Relaxed surfaces of ZnPbP8 (P21/m)

Miller indices refer to the conventional cell with roughly a = 5.2 Å, b = 9.2 Å, c = 9.4 Å, beta = 102.5°. A slab's termination, or an adsorbate's site, needn't be the most stable one. Unless it was free, the lattice is the bulk crystal's, which may come from another functional.

A (10-1) slab (48 P, 6 Pb and 6 Zn atoms), relaxed in r2SCAN:
60
Lattice="9.3823 0 0 0 9.8768 0 0 0 28.6649" pbc="T T F"
Zn 7.037 8.226 7.915
Pb 7.037 3.44 8.179
P 7.037 0.51 8.553
P 7.037 6.211 8.896
P 0.399 8.295 9.173
P 4.292 8.295 9.173
P 0.697 5.034 9.341
P 3.994 5.034 9.341
P 0.702 1.732 9.386
P 3.989 1.732 9.386
P 5.409 0.118 10.01
P 8.664 0.118 10.01
P 5.31 6.626 10.215
P 8.763 6.626 10.215
P 5.179 3.387 10.251
P 8.895 3.387 10.251
P 2.346 1.419 10.839
P 2.346 5.324 10.786
Pb 2.346 8.311 11.298
Zn 7.037 0.047 11.88
Zn 2.346 3.389 12.172
Pb 7.037 5.082 12.662
P 7.037 2.11 13.049
P 7.037 8.007 13.25
P 0.479 0.104 13.852
P 4.212 0.104 13.852
P 0.705 6.743 13.961
P 3.986 6.743 13.961
P 0.75 3.41 14.121
P 3.941 3.41 14.121
P 5.441 1.779 14.544
P 8.632 1.779 14.544
P 5.397 8.322 14.704
P 8.677 8.322 14.704
P 5.17 5.084 14.813
P 8.904 5.084 14.813
P 2.346 7.058 15.415
P 2.346 3.079 15.616
Pb 2.346 0.106 16.003
Zn 7.037 1.8 16.493
Zn 2.346 5.142 16.785
Pb 7.037 6.754 17.367
P 7.037 3.77 17.826
P 7.037 9.741 17.879
P 0.487 1.802 18.414
P 4.204 1.802 18.414
P 0.619 8.439 18.45
P 4.072 8.439 18.45
P 0.718 5.071 18.655
P 3.973 5.071 18.655
P 5.388 0.154 19.324
P 8.685 0.154 19.324
P 5.393 3.456 19.279
P 8.681 3.456 19.279
P 5.09 6.771 19.492
P 8.983 6.771 19.492
P 2.346 8.854 19.768
P 2.346 4.679 20.112
Pb 2.346 1.748 20.486
Zn 2.346 6.84 20.75

A (10-2) slab (48 P, 6 Pb and 6 Zn atoms), relaxed in r2SCAN:
60
Lattice="9.3823 0 0 0 12.4899 0 0 0 28.138" pbc="T T F"
P 7.037 10.405 7.602
Zn 7.037 8.185 7.99
P 0.294 8.476 9.117
P 4.398 8.476 9.117
P 5.455 10.375 9.235
P 8.618 10.375 9.235
P 7.037 6.424 9.448
Pb 7.037 3.397 9.925
P 0.67 5.395 10.397
P 4.021 5.395 10.397
P 5.341 7.178 10.654
P 8.733 7.178 10.654
Pb 2.346 9.044 11.037
Zn 7.037 10.828 10.957
P 7.037 0.717 11.294
P 0.683 2.285 11.611
P 4.009 2.285 11.611
P 2.346 6.209 11.613
P 5.166 4.158 11.843
P 8.907 4.158 11.843
P 5.448 1.027 12.789
P 8.625 1.027 12.789
P 0.506 11.726 12.845
P 4.185 11.726 12.845
P 7.037 9.617 12.945
P 2.346 2.566 13.056
Pb 7.037 6.45 13.372
Zn 2.346 4.88 13.593
P 0.69 8.693 13.987
P 4.001 8.693 13.987
P 5.381 10.421 14.151
P 8.692 10.421 14.151
Zn 7.037 1.744 14.545
Pb 2.346 0.173 14.766
P 7.037 4.057 15.082
P 2.346 9.496 15.193
P 0.757 5.596 15.349
P 3.934 5.596 15.349
P 5.197 7.387 15.293
P 8.876 7.387 15.293
P 0.475 2.466 16.295
P 4.216 2.466 16.295
P 7.037 0.414 16.525
P 5.374 4.338 16.527
P 8.7 4.338 16.527
P 2.346 5.907 16.844
Pb 7.037 10.07 17.101
Zn 2.346 8.285 17.181
P 0.649 11.935 17.484
P 4.042 11.935 17.484
P 5.361 1.228 17.741
P 8.712 1.228 17.741
Pb 2.346 3.226 18.213
P 2.346 0.2 18.69
P 0.764 8.738 18.903
P 3.927 8.738 18.903
P 4.985 10.637 19.021
P 9.089 10.637 19.021
Zn 2.346 10.928 20.148
P 2.346 8.708 20.536
